Relaxed structures: P-3m1 SrMg2Sb2(10-11) on Pnma CaTiO3(001)

2 cells of SrMg2Sb2(10-11) on 2 of CaTiO3(001), with [2-1-1-3] along [110]; the film is strained by +3.9% and −4.0% in the plane and +0.4% along its normal. The learned potential PET-MAD placed the film on the substrate, for up to three pairs of terminations. DFT then relaxed up to 6 Å on each side of the interface, with the rest of the substrate held and the rest of the film rigid, and the same atoms of each slab alone.

The interface (28 Ca, 28 Mg, 84 O, 28 Sb, 14 Sr and 28 Ti atoms), relaxed in r2SCAN+rVV10:
210
Lattice="5.4441 7.62 0 -5.4441 7.62 0 0 0 56" pbc="T T F"
O 1.772 3.748 6.555
O -3.672 7.685 6.554
O 1.772 7.685 6.554
O 1.772 11.368 6.555
O -0.185 5.718 7.029
O -0.185 13.337 7.029
Ca -2.559 5.718 7.254
Ca 2.885 5.718 7.254
O -0.167 1.907 7.492
Ti 0.283 3.86 7.482
Ti -5.16 7.574 7.48
Ti 0.284 7.574 7.48
Ca -2.519 9.528 7.465
O -0.167 9.527 7.492
Ca 2.925 9.528 7.465
Ti 0.283 11.48 7.482
O -1.635 4.017 8.562
O -1.635 7.417 8.562
O 3.809 7.417 8.562
O -1.635 11.637 8.562
O 1.05 4.062 9.11
O -4.393 7.368 9.107
O 1.051 7.368 9.107
O 1.05 11.682 9.11
O -2.871 9.525 9.74
O 2.573 9.525 9.74
Ti -2.651 3.811 10.117
Ca -0.21 5.717 10.133
Ti -2.651 7.625 10.115
Ti 2.793 7.625 10.115
Ti -2.651 11.431 10.117
Ca -0.21 13.337 10.133
Ca 0.244 1.906 10.19
Ca 0.244 9.526 10.19
O -2.607 5.715 10.53
O 2.837 5.715 10.53
O -1.147 3.498 11.265
O -1.146 7.932 11.264
O 4.298 7.932 11.264
O -1.147 11.118 11.265
O 1.579 3.506 11.701
O -3.865 7.924 11.701
O 1.579 7.924 11.701
O 1.579 11.126 11.701
O 0.099 5.715 12.415
O 0.099 13.335 12.415
Ti 0 0 12.823
Ti 0 3.81 12.823
Ti 0 7.62 12.823
Ca -2.497 9.525 12.779
Ca 2.947 9.525 12.779
Ti 0 11.43 12.823
Ca -2.947 5.715 12.867
Ca 2.497 5.715 12.867
O -0.099 1.905 13.231
O -0.099 9.525 13.231
O -1.58 4.114 13.945
O -1.58 7.316 13.945
O 3.865 7.316 13.945
O -1.58 11.734 13.945
O 1.143 4.114 14.382
O -4.302 7.316 14.382
O 1.143 7.316 14.382
O 1.143 11.734 14.382
O -2.821 9.525 15.096
O 2.623 9.525 15.096
Ca 0.225 1.905 15.548
Ti -2.722 3.81 15.505
Ti 2.722 3.81 15.505
Ca -0.225 5.715 15.461
Ti -2.722 7.62 15.505
Ti 2.722 7.62 15.505
Ca 0.225 9.525 15.548
Ca -0.225 13.335 15.461
O -2.623 5.715 15.913
O 2.821 5.715 15.913
O -1.143 3.506 16.627
O -1.143 7.924 16.627
O 4.302 7.924 16.627
O -1.143 11.126 16.627
O 1.579 3.506 17.064
O -3.865 7.924 17.064
O 1.579 7.924 17.064
O 1.579 11.126 17.064
O 0.099 5.715 17.778
O 0.099 13.335 17.778
Ca -2.497 9.525 18.142
Ca 2.947 9.525 18.142
Ti 0 0 18.186
Ti 0 3.81 18.186
Ca -2.947 5.715 18.23
Ca 2.497 5.715 18.23
Ti 0 7.62 18.186
Ti 0 11.43 18.186
O -0.099 1.905 18.594
O -0.099 9.525 18.594
O -1.563 4.111 19.319
O -1.557 7.329 19.326
O 3.898 7.31 19.311
O -1.584 11.733 19.278
O 1.141 4.11 19.79
O -4.28 7.315 19.773
O 1.169 7.318 19.763
O 1.169 11.736 19.769
O -2.842 9.512 20.462
O 2.64 9.541 20.467
Ca -0.267 13.35 20.727
Ca -0.218 5.729 20.833
Ca 0.275 9.439 20.827
Ti 2.706 11.417 20.848
Ca 0.244 1.923 20.856
Ti 2.664 3.788 20.889
Ti -2.771 7.623 20.891
Ti 2.684 7.602 20.923
O -2.552 5.716 21.257
O 2.886 5.705 21.298
O -1.005 11.1 21.779
O 4.405 7.991 21.933
O -1.026 3.507 21.966
O -1.054 7.917 21.955
O 1.658 7.895 22.429
O 1.742 3.503 22.528
O -3.793 7.84 22.526
O 1.69 11.213 22.513
O 0.028 13.332 23.126
O 0.301 5.704 23.226
Ti -0.13 11.433 23.282
Ti -0.17 3.836 23.536
Ca -3.019 5.733 23.464
Ti -0.162 7.603 23.505
Ti 5.218 7.676 23.515
Ca 2.624 5.538 23.613
Ca 2.669 9.56 23.792
Ca -2.739 9.425 23.903
O 0.235 9.473 24.059
O 0.182 1.886 24.198
O 3.652 7.464 24.414
O -1.594 4.184 24.514
O -1.593 7.259 24.505
O -1.46 11.368 24.491
Mg -0.117 10.408 25.882
Mg 3.347 7.198 26.356
Sb 0.361 13.517 26.644
Sr -1.863 5.695 26.663
Sr 0.403 1.96 26.915
Sb 2.569 9.859 26.923
Sb 1.298 5.334 26.952
Sb -1.893 9.065 27.426
Mg 0.716 8.07 28.097
Mg -1.766 11.873 28.075
Mg 0.531 13.972 29.459
Mg 3.133 10.183 29.612
Sb 0.197 1.505 30.326
Sb -2.466 5.332 30.349
Sr 0.75 4.98 30.543
Sr -2.014 8.777 30.673
Sb 1.243 8.443 30.894
Sb -1.479 12.253 30.894
Mg 3.74 7.442 31.7
Mg 1.018 11.252 31.7
Mg 0.552 1.825 33.163
Mg -2.17 5.635 33.163
Sb 0.326 4.629 33.966
Sb -2.397 8.439 33.966
Sr 0.831 8.097 34.245
Sr -1.891 11.907 34.245
Sb 4.06 7.761 34.527
Sb 1.338 11.571 34.527
Mg -1.609 2.95 35.333
Mg -4.331 6.76 35.333
Mg 0.647 4.952 36.797
Mg -2.075 8.762 36.797
Sb 0.42 7.757 37.599
Sb -2.302 11.567 37.599
Sr 3.648 7.415 37.878
Sr 0.926 11.225 37.878
Sb -1.289 3.269 38.16
Sb -4.011 7.079 38.16
Mg 1.208 2.267 38.965
Mg -1.514 6.077 38.965
Mg 0.742 8.08 40.429
Mg -1.98 11.89 40.429
Sb 3.238 7.075 41.232
Sb 0.515 10.885 41.232
Sr -1.701 2.923 41.511
Sr -4.423 6.733 41.511
Sb 1.528 2.587 41.793
Sb -1.194 6.397 41.793
Mg 1.303 5.395 42.599
Mg -1.419 9.205 42.599
Mg 3.559 7.398 44.062
Mg 0.837 11.208 44.062
Sb 3.332 10.202 44.865
Sb 0.61 14.012 44.865
Sr 1.111 2.206 45.153
Sr -1.611 6.016 45.153
Sb 1.635 5.718 45.429
Sb -1.087 9.527 45.429
Mg 1.423 8.533 46.246
Mg -1.299 12.343 46.246
Mg -1.688 2.935 47.656
Mg -4.41 6.745 47.656
Sb 0.752 1.883 48.554
Sb -1.97 5.694 48.554
Sr 1.214 5.329 48.708
Sr -1.508 9.139 48.708
Sb 1.704 8.854 49.096
Sb -1.018 12.664 49.096
Mg 4.204 7.824 49.47
Mg 1.482 11.633 49.47

The strained slab of P-3m1 SrMg2Sb2(10-11) alone (28 Mg, 28 Sb and 14 Sr atoms), relaxed in r2SCAN+rVV10:
70
Lattice="5.4441 7.62 0 -5.4441 7.62 0 0 0 38.4" pbc="T T F"
Mg 3.071 7.026 7.599
Mg 0.35 10.837 7.6
Sb 2.85 9.808 7.961
Sb 0.129 13.618 7.961
Sr 0.616 1.895 8.385
Sr -2.106 5.706 8.385
Sb 1.08 5.339 8.515
Sb -1.641 9.149 8.515
Mg 0.804 8.097 9.421
Mg -1.918 11.907 9.421
Mg 3.123 10.131 10.825
Mg 0.401 13.941 10.825
Sb 0.184 1.501 11.654
Sb -2.538 5.311 11.654
Sr 0.71 5.005 11.925
Sr -2.012 8.815 11.924
Sb 1.216 8.447 12.219
Sb -1.506 12.257 12.219
Mg 3.713 7.446 13.024
Mg 0.991 11.256 13.024
Mg 0.525 1.829 14.488
Mg -2.197 5.639 14.488
Sb 0.299 4.633 15.29
Sb -2.423 8.443 15.29
Sr 0.804 8.101 15.569
Sr -1.918 11.911 15.569
Sb 4.033 7.765 15.852
Sb 1.311 11.575 15.852
Mg -1.636 2.954 16.657
Mg -4.358 6.764 16.657
Mg 0.62 4.957 18.121
Mg -2.102 8.767 18.121
Sb 0.394 7.761 18.923
Sb -2.328 11.571 18.923
Sr 3.621 7.419 19.202
Sr 0.899 11.229 19.202
Sb -1.316 3.273 19.485
Sb -4.038 7.083 19.485
Mg 1.181 2.271 20.29
Mg -1.541 6.081 20.29
Mg 0.715 8.084 21.754
Mg -2.007 11.894 21.754
Sb 3.211 7.079 22.556
Sb 0.489 10.889 22.556
Sr -1.728 2.927 22.835
Sr -4.45 6.737 22.835
Sb 1.501 2.591 23.118
Sb -1.221 6.401 23.118
Mg 1.276 5.399 23.923
Mg -1.446 9.209 23.923
Mg 3.532 7.402 25.387
Mg 0.81 11.212 25.387
Sb 3.306 10.207 26.189
Sb 0.584 14.017 26.189
Sr 1.084 2.21 26.478
Sr -1.638 6.02 26.478
Sb 1.608 5.722 26.754
Sb -1.114 9.532 26.754
Mg 1.396 8.537 27.57
Mg -1.326 12.347 27.57
Mg -1.715 2.939 28.98
Mg -4.437 6.749 28.98
Sb 0.725 1.888 29.878
Sb -1.997 5.698 29.878
Sr 1.187 5.333 30.033
Sr -1.535 9.143 30.033
Sb 1.678 8.858 30.42
Sb -1.045 12.668 30.42
Mg 4.177 7.828 30.794
Mg 1.455 11.638 30.794
